Relaxed structures: NiAl(110) on TiO2-ended BaTiO3(001) (cubic perovskite structure)

The metal film is strained to fit the substrate, and the learned potential PET-MAD placed it. DFT then relaxed the substrate's upper half and the film's two nearest planes, with the rest of the film rigid.

The substrate's slab alone (9 Ba, 27 O and 9 Ti atoms), relaxed in r2SCAN+rVV10:
45
Lattice="3.9824 3.9824 0 -7.9648 3.9824 0 0 0 29.3972" pbc="T T F"
Ba 0.006 0.007 5.522
O -1.995 1.987 5.5
O 1.987 1.987 5.5
Ba -3.976 3.989 5.522
Ba 0.006 3.989 5.522
O -1.995 5.97 5.5
Ti -1.978 2.006 7.386
O -0.008 1.987 7.413
Ti 2.004 2.006 7.386
O -5.978 3.974 7.413
O -1.995 3.974 7.413
O 1.987 3.974 7.413
O -3.99 5.969 7.413
Ti -1.978 5.988 7.386
O -0.008 5.969 7.413
Ba 0 0 9.457
O -1.991 1.991 9.457
O 1.991 1.991 9.457
Ba -3.982 3.982 9.457
Ba 0 3.982 9.457
O -1.991 5.974 9.457
O -0.045 1.966 11.435
Ti -1.933 2.051 11.409
Ti 2.05 2.052 11.41
O -5.997 3.934 11.436
O -2.015 3.938 11.434
O 1.967 3.937 11.434
O -4.028 5.949 11.435
O -0.043 5.949 11.434
Ti -1.934 6.035 11.408
O -1.993 1.992 13.446
O 1.993 1.995 13.446
O -1.989 5.971 13.446
Ba -3.99 3.977 13.521
Ba -0.008 3.975 13.519
Ba 3.977 3.977 13.523
Ti -2.073 1.912 15.321
Ti -6.049 5.894 15.322
Ti -2.065 5.89 15.318
O -3.896 2.047 15.449
O 0.098 2.05 15.446
O -5.918 4.081 15.444
O -1.936 4.071 15.45
O 2.049 4.085 15.449
O -3.891 6.031 15.449

The substrate's slab alone (9 Ba, 27 O and 9 Ti atoms), relaxed in r2SCAN+rVV10:
45
Lattice="3.9824 3.9824 0 -7.9648 3.9824 0 0 0 29.3972" pbc="T T F"
Ba 0.006 0.007 5.522
O -1.995 1.987 5.5
O 1.987 1.987 5.5
Ba -3.976 3.989 5.522
Ba 0.006 3.989 5.522
O -1.995 5.97 5.5
Ti -1.978 2.006 7.386
O -0.008 1.987 7.413
Ti 2.004 2.006 7.386
O -5.978 3.974 7.413
O -1.995 3.974 7.413
O 1.987 3.974 7.413
O -3.99 5.969 7.413
Ti -1.978 5.988 7.386
O -0.008 5.969 7.413
Ba 0 0 9.457
O -1.991 1.991 9.457
O 1.991 1.991 9.457
Ba -3.982 3.982 9.457
Ba 0 3.982 9.457
O -1.991 5.974 9.457
Ti -1.984 1.983 11.404
O -0.005 1.992 11.428
O -5.976 3.987 11.428
O -1.993 3.987 11.428
O 1.989 3.987 11.428
Ti -5.966 5.966 11.404
O -3.988 5.975 11.428
Ti -1.984 5.966 11.404
O -0.005 5.975 11.428
O -2.004 2.003 13.434
O 1.979 2.003 13.434
O -2.004 5.985 13.434
Ba -3.972 3.971 13.506
Ba 0.011 3.971 13.506
Ba -3.972 7.953 13.506
Ti -1.914 1.913 15.31
Ti -5.896 5.895 15.31
Ti -1.914 5.895 15.31
O -4.082 2.05 15.435
O -0.1 2.05 15.435
O -6.034 4.081 15.435
O -2.052 4.081 15.435
O 1.931 4.081 15.435
O -4.082 6.033 15.435

The strained film alone (16 Al and 16 Ni atoms), relaxed in r2SCAN+rVV10:
32
Lattice="3.9824 3.9824 0 -7.9648 3.9824 0 0 0 29.3972" pbc="T T F"
Al 0.193 2.405 17.682
Al -4.785 3.4 17.682
Al 2.184 4.396 17.682
Al -2.794 5.392 17.682
Ni -2.296 2.902 17.837
Ni -7.274 3.898 17.837
Ni -0.305 4.893 17.837
Ni -5.283 5.889 17.837
Ni -0.803 1.409 19.778
Al -3.292 1.907 19.756
Ni 1.188 3.4 19.778
Al -1.301 3.898 19.756
Ni -3.79 4.396 19.778
Al -6.279 4.893 19.756
Ni -1.799 6.387 19.778
Al -4.287 6.885 19.756
Al 0.193 2.404 21.775
Ni -2.296 2.902 21.775
Al -4.785 3.4 21.775
Ni -7.274 3.898 21.775
Al 2.184 4.395 21.775
Ni -0.305 4.893 21.775
Al -2.794 5.391 21.775
Ni -5.283 5.889 21.775
Ni -0.803 1.409 23.796
Al -3.291 1.906 23.796
Ni 1.189 3.4 23.796
Al -1.3 3.898 23.796
Ni -3.789 4.395 23.796
Al -6.278 4.893 23.796
Ni -1.798 6.387 23.796
Al -4.287 6.884 23.796
